Relaxed structures: Sr(111) on Al-ended Ti2AlN(0001) (211 MAX structure)

The metal film is strained to fit the substrate, and the learned potential PET-MAD placed it. DFT then relaxed the substrate's upper half and the film's two nearest planes, with the rest of the film rigid.

The interface (26 Al, 26 N, 28 Sr and 52 Ti atoms), relaxed in r2SCAN+rVV10:
132
Lattice="-2.9709 10.2916 0 -7.4273 -7.7187 0 0 0 35.8675" pbc="T T F"
Ti -7.429 -6.002 5.5
Ti -5.944 -3.429 5.5
Ti -7.429 -0.856 5.5
Ti -4.458 -0.856 5.5
Ti -1.487 -0.856 5.5
Ti -8.915 1.717 5.5
Ti -5.944 1.717 5.5
Ti -2.973 1.717 5.5
Ti -7.429 4.29 5.5
Ti -4.458 4.29 5.5
Ti -1.487 4.29 5.5
Ti -5.944 6.863 5.5
Ti -2.973 6.863 5.5
N -5.944 -5.144 6.629
N -7.429 -2.571 6.629
N -4.459 -2.571 6.629
N -8.915 0.002 6.629
N -5.944 0.002 6.629
N -2.973 0.002 6.629
N -0.002 0.002 6.629
N -7.429 2.575 6.629
N -4.459 2.575 6.629
N -1.488 2.575 6.629
N -5.944 5.148 6.629
N -2.973 5.148 6.629
N -4.459 7.721 6.629
Ti -7.429 -4.287 7.791
Ti -4.458 -4.287 7.791
Ti -8.915 -1.714 7.791
Ti -5.944 -1.714 7.791
Ti -2.973 -1.714 7.791
Ti -7.429 0.859 7.791
Ti -4.458 0.859 7.791
Ti -1.487 0.859 7.791
Ti -8.915 3.432 7.791
Ti -5.944 3.432 7.791
Ti -2.973 3.432 7.791
Ti -4.458 6.005 7.791
Ti -2.973 8.578 7.791
Al -7.427 -6.003 10.035
Al -5.942 -3.431 10.035
Al -7.427 -0.858 10.035
Al -4.456 -0.858 10.035
Al -1.485 -0.858 10.035
Al -8.913 1.715 10.035
Al -5.942 1.715 10.035
Al -2.971 1.715 10.035
Al -7.427 4.288 10.035
Al -4.456 4.288 10.035
Al -1.485 4.288 10.035
Al -5.942 6.861 10.035
Al -2.971 6.861 10.035
Ti -4.471 -4.27 12.25
Ti -4.45 0.836 12.246
Ti -5.944 3.431 12.206
Ti -2.95 3.433 12.243
Ti -4.443 6.023 12.242
Ti -7.433 -4.278 12.289
Ti -8.898 -1.71 12.287
Ti -5.946 -1.724 12.292
Ti -2.969 -1.712 12.28
Ti -7.435 0.841 12.254
Ti -1.482 0.854 12.281
Ti -8.935 3.435 12.252
Ti -2.972 8.58 12.284
N -5.958 -5.131 13.435
N -5.946 -0.02 13.436
N -7.439 2.571 13.379
N -4.45 2.565 13.368
N -5.942 5.159 13.37
N -2.95 5.154 13.421
N -7.426 -2.571 13.489
N -4.462 -2.569 13.459
N -8.91 -0.003 13.461
N -2.968 -0.008 13.454
N -0.006 0.002 13.463
N -1.48 2.576 13.453
N -4.45 7.727 13.453
Ti -5.941 1.719 14.499
Ti -7.424 4.29 14.498
Ti -4.459 4.289 14.48
Ti -7.426 -6.005 14.637
Ti -4.453 -0.853 14.637
Ti -1.484 -0.857 14.649
Ti -8.905 1.72 14.59
Ti -2.978 1.722 14.564
Ti -5.942 6.856 14.573
Ti -2.973 6.859 14.623
Ti -5.937 -3.431 14.674
Ti -7.429 -0.851 14.678
Ti -1.489 4.285 14.658
Al -5.932 3.444 16.543
Al -4.477 5.827 16.75
Al -4.335 -4.39 16.805
Al -7.358 1.018 16.827
Al -4.582 0.985 16.77
Al -3.134 3.413 16.765
Al -8.725 3.52 16.799
Al -3.006 -1.818 16.934
Al -1.6 0.957 16.936
Al -2.862 8.552 16.944
Al -7.36 -4.322 17.002
Al -8.999 -1.798 16.995
Al -5.939 -1.618 17.023
Sr -6.027 3.372 19.633
Sr -7.119 -7.274 19.681
Sr -3.697 -0.001 19.709
Sr -4.26 7.076 19.7
Sr -5.377 -3.571 19.77
Sr -7.757 -0.326 19.769
Sr -1.937 3.695 19.751
Sr -1.56 -0.908 23.337
Sr -7.931 2.045 23.309
Sr -3.907 2.393 23.307
Sr -6.219 5.705 23.31
Sr -7.29 -4.952 23.354
Sr -5.596 -1.274 23.36
Sr -2.199 6.07 23.353
Sr -7.509 -2.622 26.883
Sr -3.477 -2.254 26.883
Sr -9.843 0.686 26.883
Sr -5.811 1.054 26.883
Sr -1.779 1.421 26.883
Sr -8.146 4.362 26.883
Sr -4.113 4.73 26.883
Sr -7.085 -7.277 30.385
Sr -5.387 -3.602 30.385
Sr -7.721 -0.294 30.385
Sr -3.689 0.074 30.385
Sr -6.023 3.382 30.385
Sr -1.991 3.749 30.385
Sr -4.326 7.057 30.385

The strained film alone (28 Sr atoms), relaxed in r2SCAN+rVV10:
28
Lattice="-2.9709 10.2916 0 -7.4273 -7.7187 0 0 0 35.8675" pbc="T T F"
Sr -7.085 -7.283 19.799
Sr -5.382 -3.609 19.793
Sr -7.719 -0.307 19.794
Sr -3.687 0.054 19.792
Sr -6.019 3.371 19.774
Sr -1.984 3.735 19.791
Sr -4.312 7.048 19.79
Sr -7.291 -4.953 23.313
Sr -5.597 -1.277 23.316
Sr -1.563 -0.91 23.302
Sr -7.93 2.034 23.292
Sr -3.9 2.396 23.29
Sr -6.228 5.706 23.292
Sr -2.2 6.072 23.311
Sr -7.509 -2.622 26.883
Sr -3.477 -2.254 26.883
Sr -9.843 0.686 26.883
Sr -5.811 1.054 26.883
Sr -1.779 1.421 26.883
Sr -8.146 4.362 26.883
Sr -4.113 4.73 26.883
Sr -7.085 -7.277 30.385
Sr -5.387 -3.602 30.385
Sr -7.721 -0.294 30.385
Sr -3.689 0.074 30.385
Sr -6.023 3.382 30.385
Sr -1.991 3.749 30.385
Sr -4.326 7.057 30.385

The substrate's slab alone (26 Al, 26 N and 52 Ti atoms), relaxed in r2SCAN+rVV10:
104
Lattice="-2.9709 10.2916 0 -7.4273 -7.7187 0 0 0 35.8675" pbc="T T F"
Ti -7.429 -6.002 5.5
Ti -5.944 -3.429 5.5
Ti -7.429 -0.856 5.5
Ti -4.458 -0.856 5.5
Ti -1.487 -0.856 5.5
Ti -8.915 1.717 5.5
Ti -5.944 1.717 5.5
Ti -2.973 1.717 5.5
Ti -7.429 4.29 5.5
Ti -4.458 4.29 5.5
Ti -1.487 4.29 5.5
Ti -5.944 6.863 5.5
Ti -2.973 6.863 5.5
N -5.944 -5.144 6.629
N -7.429 -2.571 6.629
N -4.459 -2.571 6.629
N -8.915 0.002 6.629
N -5.944 0.002 6.629
N -2.973 0.002 6.629
N -0.002 0.002 6.629
N -7.429 2.575 6.629
N -4.459 2.575 6.629
N -1.488 2.575 6.629
N -5.944 5.148 6.629
N -2.973 5.148 6.629
N -4.459 7.721 6.629
Ti -7.429 -4.287 7.791
Ti -4.458 -4.287 7.791
Ti -8.915 -1.714 7.791
Ti -5.944 -1.714 7.791
Ti -2.973 -1.714 7.791
Ti -7.429 0.859 7.791
Ti -4.458 0.859 7.791
Ti -1.487 0.859 7.791
Ti -8.915 3.432 7.791
Ti -5.944 3.432 7.791
Ti -2.973 3.432 7.791
Ti -4.458 6.005 7.791
Ti -2.973 8.578 7.791
Al -7.427 -6.003 10.035
Al -5.942 -3.431 10.035
Al -7.427 -0.858 10.035
Al -4.456 -0.858 10.035
Al -1.485 -0.858 10.035
Al -8.913 1.715 10.035
Al -5.942 1.715 10.035
Al -2.971 1.715 10.035
Al -7.427 4.288 10.035
Al -4.456 4.288 10.035
Al -1.485 4.288 10.035
Al -5.942 6.861 10.035
Al -2.971 6.861 10.035
Ti -7.427 -4.288 12.27
Ti -4.456 -4.288 12.27
Ti -8.913 -1.715 12.27
Ti -5.942 -1.715 12.27
Ti -2.971 -1.715 12.27
Ti -7.427 0.858 12.27
Ti -4.456 0.858 12.27
Ti -1.485 0.858 12.27
Ti -8.913 3.431 12.27
Ti -5.942 3.431 12.27
Ti -2.971 3.431 12.27
Ti -4.456 6.003 12.27
Ti -2.971 8.576 12.27
N -5.942 -5.145 13.432
N -7.427 -2.573 13.432
N -4.456 -2.573 13.432
N -8.913 0 13.432
N -5.942 0 13.432
N -2.971 0 13.432
N 0 0 13.432
N -7.427 2.573 13.432
N -4.456 2.573 13.432
N -1.485 2.573 13.432
N -5.942 5.146 13.432
N -2.971 5.146 13.432
N -4.456 7.719 13.432
Ti -7.427 -6.003 14.613
Ti -5.942 -3.43 14.613
Ti -7.427 -0.858 14.613
Ti -4.456 -0.858 14.613
Ti -1.485 -0.858 14.613
Ti -8.913 1.715 14.613
Ti -5.942 1.715 14.613
Ti -2.971 1.715 14.613
Ti -7.427 4.288 14.613
Ti -4.456 4.288 14.613
Ti -1.485 4.288 14.613
Ti -5.942 6.861 14.613
Ti -2.971 6.861 14.613
Al -7.427 -4.288 16.838
Al -4.456 -4.288 16.838
Al -8.913 -1.715 16.838
Al -5.942 -1.715 16.838
Al -2.971 -1.715 16.838
Al -7.427 0.858 16.838
Al -4.456 0.858 16.838
Al -1.485 0.858 16.838
Al -8.913 3.431 16.838
Al -5.942 3.431 16.838
Al -2.971 3.431 16.838
Al -4.456 6.004 16.838
Al -2.971 8.576 16.838

The strained film alone (28 Sr atoms), relaxed in r2SCAN+rVV10:
28
Lattice="-2.9709 10.2916 0 -7.4273 -7.7187 0 0 0 35.8675" pbc="T T F"
Sr -7.109 -7.308 19.129
Sr -5.412 -3.632 19.129
Sr -7.746 -0.324 19.129
Sr -3.714 0.043 19.129
Sr -6.048 3.351 19.129
Sr -2.016 3.719 19.129
Sr -4.351 7.027 19.129
Sr -7.326 -4.978 22.619
Sr -5.629 -1.303 22.619
Sr -1.597 -0.935 22.619
Sr -7.963 2.005 22.619
Sr -3.931 2.373 22.619
Sr -6.265 5.681 22.619
Sr -2.233 6.048 22.619
Sr -7.537 -2.651 26.138
Sr -3.505 -2.284 26.138
Sr -5.839 1.024 26.138
Sr -1.808 1.392 26.138
Sr -8.174 4.332 26.138
Sr -4.142 4.7 26.138
Sr -2.444 8.375 26.138
Sr -7.113 -7.307 29.64
Sr -5.415 -3.632 29.64
Sr -7.749 -0.324 29.64
Sr -3.717 0.044 29.64
Sr -6.052 3.352 29.64
Sr -2.02 3.72 29.64
Sr -4.354 7.028 29.64
